Relaxed crystal structures

Pd2Be17 (P-6m2), relaxed in r2SCAN:
{"group": "P-6m2", "cell": {"a": 4.188, "c": 10.929}, "sites": [["Pd", "2g", 0, 0, 0.3057], ["Be", "2g", 0, 0, 0.0968], ["Be", "1c", "1/3", "2/3", 0], ["Be", "1e", "2/3", "1/3", 0], ["Be", "6n", 0.5008, 0.4992, 0.1767], ["Be", "2i", "2/3", "1/3", 0.3392], ["Be", "2h", "1/3", "2/3", 0.3863], ["Be", "3k", 0.8323, 0.1677, 0.5]]}

LiPd2Be15 (P-6m2), relaxed in r2SCAN:
{"group": "P-6m2", "cell": {"a": 4.238, "c": 10.522}, "sites": [["Pd", "2g", 0, 0, 0.3025], ["Li", "1a", 0, 0, 0], ["Be", "1c", "1/3", "2/3", 0], ["Be", "1e", "2/3", "1/3", 0], ["Be", "6n", 0.4996, 0.5004, 0.1697], ["Be", "2i", "2/3", "1/3", 0.3335], ["Be", "2h", "1/3", "2/3", 0.3698], ["Be", "3k", 0.8342, 0.1658, 0.5]]}

LiPd2Be13B2 (P-6m2), relaxed in r2SCAN:
{"group": "P-6m2", "cell": {"a": 4.207, "c": 10.053}, "sites": [["Pd", "2g", 0, 0, 0.2864], ["Li", "1a", 0, 0, 0], ["B", "1c", "1/3", "2/3", 0], ["B", "1e", "2/3", "1/3", 0], ["Be", "6n", 0.5001, 0.4999, 0.1515], ["Be", "2i", "2/3", "1/3", 0.3272], ["Be", "2h", "1/3", "2/3", 0.373], ["Be", "3k", 0.834, 0.166, 0.5]]}

LiPd2Be13B2 (Amm2), relaxed in r2SCAN:
{"group": "Amm2", "cell": {"a": 10, "b": 4.258, "c": 7.264}, "sites": [["Li", "2a", 0, 0, -0.0053], ["B", "2a", 0, 0, 0.368], ["B", "2a", 0, 0, 0.624], ["Pd", "4c", 0.2871, 0, 0], ["Be", "4c", 0.1623, 0, 0.4943], ["Be", "8f", 0.1431, 0.2505, 0.2453], ["Be", "4c", 0.3261, 0, 0.673], ["Be", "4c", 0.3726, 0, 0.3332], ["Be", "2b", 0.5, 0, 0.8367], ["Be", "4e", 0.5, 0.2519, 0.5852]]}

Li3Pd2Be13 (P-6m2), relaxed in r2SCAN:
{"group": "P-6m2", "cell": {"a": 4.321, "c": 10.695}, "sites": [["Pd", "2g", 0, 0, 0.3002], ["Li", "1a", 0, 0, 0], ["Be", "1c", "1/3", "2/3", 0], ["Be", "1e", "2/3", "1/3", 0], ["Be", "6n", 0.5, 0.5, 0.168], ["Be", "2i", "2/3", "1/3", 0.3328], ["Li", "2h", "1/3", "2/3", 0.37], ["Be", "3k", 0.835, 0.165, 0.5]]}

Li3Pd2Be13 (P-6m2), relaxed in PBEsol:
{"group": "P-6m2", "cell": {"a": 4.299, "c": 10.632}, "sites": [["Pd", "2g", 0, 0, 0.2998], ["Li", "1a", 0, 0, 0], ["Be", "1c", "1/3", "2/3", 0], ["Be", "1e", "2/3", "1/3", 0], ["Be", "6n", 0.5, 0.5, 0.1684], ["Be", "2i", "2/3", "1/3", 0.333], ["Li", "2h", "1/3", "2/3", 0.3706], ["Be", "3k", 0.8351, 0.1649, 0.5]]}

CoPd2Be15 (P3m1), relaxed in r2SCAN:
{"group": "P3m1", "cell": {"a": 4.173, "c": 10.234}, "sites": [["Co", "1a", 0, 0, -0.0002], ["Pd", "1c", "2/3", "1/3", 0.3323], ["Pd", "1b", "1/3", "2/3", 0.6676], ["Be", "1a", 0, 0, 0.2377], ["Be", "1c", "2/3", "1/3", 0.5853], ["Be", "1b", "1/3", "2/3", 0.9231], ["Be", "1a", 0, 0, 0.627], ["Be", "1c", "2/3", "1/3", 0.9598], ["Be", "1b", "1/3", "2/3", 0.288], ["Be", "3d", 0.4986, 0.5014, 0.1187], ["Be", "3d", 0.1662, 0.8338, 0.4576], ["Be", "3d", 0.8351, 0.1649, 0.7998]]}

FePd2Be15 (P3m1), relaxed in PBEsol:
{"group": "P3m1", "cell": {"a": 4.165, "c": 10.208}, "sites": [["Fe", "1a", 0, 0, 0.001], ["Pd", "1c", "2/3", "1/3", 0.3336], ["Pd", "1b", "1/3", "2/3", 0.6663], ["Be", "1a", 0, 0, 0.2393], ["Be", "1c", "2/3", "1/3", 0.5873], ["Be", "1b", "1/3", "2/3", 0.9229], ["Be", "1a", 0, 0, 0.6268], ["Be", "1c", "2/3", "1/3", 0.9604], ["Be", "1b", "1/3", "2/3", 0.2884], ["Be", "3d", 0.4987, 0.5013, 0.1186], ["Be", "3d", 0.1663, 0.8337, 0.4573], ["Be", "3d", 0.8356, 0.1644, 0.7998]]}

LiCoPd2Be14 (P3m1), relaxed in r2SCAN:
{"group": "P3m1", "cell": {"a": 4.203, "c": 10.336}, "sites": [["Co", "1a", 0, 0, 0.0001], ["Pd", "1c", "2/3", "1/3", 0.3277], ["Pd", "1b", "1/3", "2/3", 0.6711], ["Be", "1a", 0, 0, 0.2362], ["Li", "1c", "2/3", "1/3", 0.5855], ["Be", "1b", "1/3", "2/3", 0.9228], ["Be", "1a", 0, 0, 0.6275], ["Be", "1c", "2/3", "1/3", 0.9602], ["Be", "1b", "1/3", "2/3", 0.2861], ["Be", "3d", 0.4985, 0.5015, 0.1173], ["Be", "3d", 0.1664, 0.8336, 0.4545], ["Be", "3d", 0.8361, 0.1639, 0.802]]}

LiPd2Be15 (R-3m), relaxed in r2SCAN:
{"group": "R-3m", "cell": {"a": 4.233, "c": 31.63}, "sites": [["Li", "3a", 0, 0, 0], ["Pd", "6c", 0, 0, 0.0997], ["Be", "6c", 0, 0, 0.3339], ["Be", "18h", 0.4998, 0.5002, 0.0566], ["Be", "6c", 0, 0, 0.2218], ["Be", "6c", 0, 0, 0.4564], ["Be", "9d", 0.5, 0, 0.5]]}

LiPd2Be15 (P3m1), relaxed in r2SCAN:
{"group": "P3m1", "cell": {"a": 4.22, "c": 10.387}, "sites": [["Be", "1a", 0, 0, 0], ["Pd", "1c", "2/3", "1/3", 0.3309], ["Pd", "1b", "1/3", "2/3", 0.6759], ["Be", "1a", 0, 0, 0.2578], ["Li", "1c", "2/3", "1/3", 0.5884], ["Be", "1b", "1/3", "2/3", 0.917], ["Be", "1a", 0, 0, 0.6326], ["Be", "1c", "2/3", "1/3", 0.9645], ["Be", "1b", "1/3", "2/3", 0.2918], ["Be", "3d", 0.5004, 0.4996, 0.1251], ["Be", "3d", 0.167, 0.833, 0.461], ["Be", "3d", 0.8342, 0.1658, 0.8023]]}
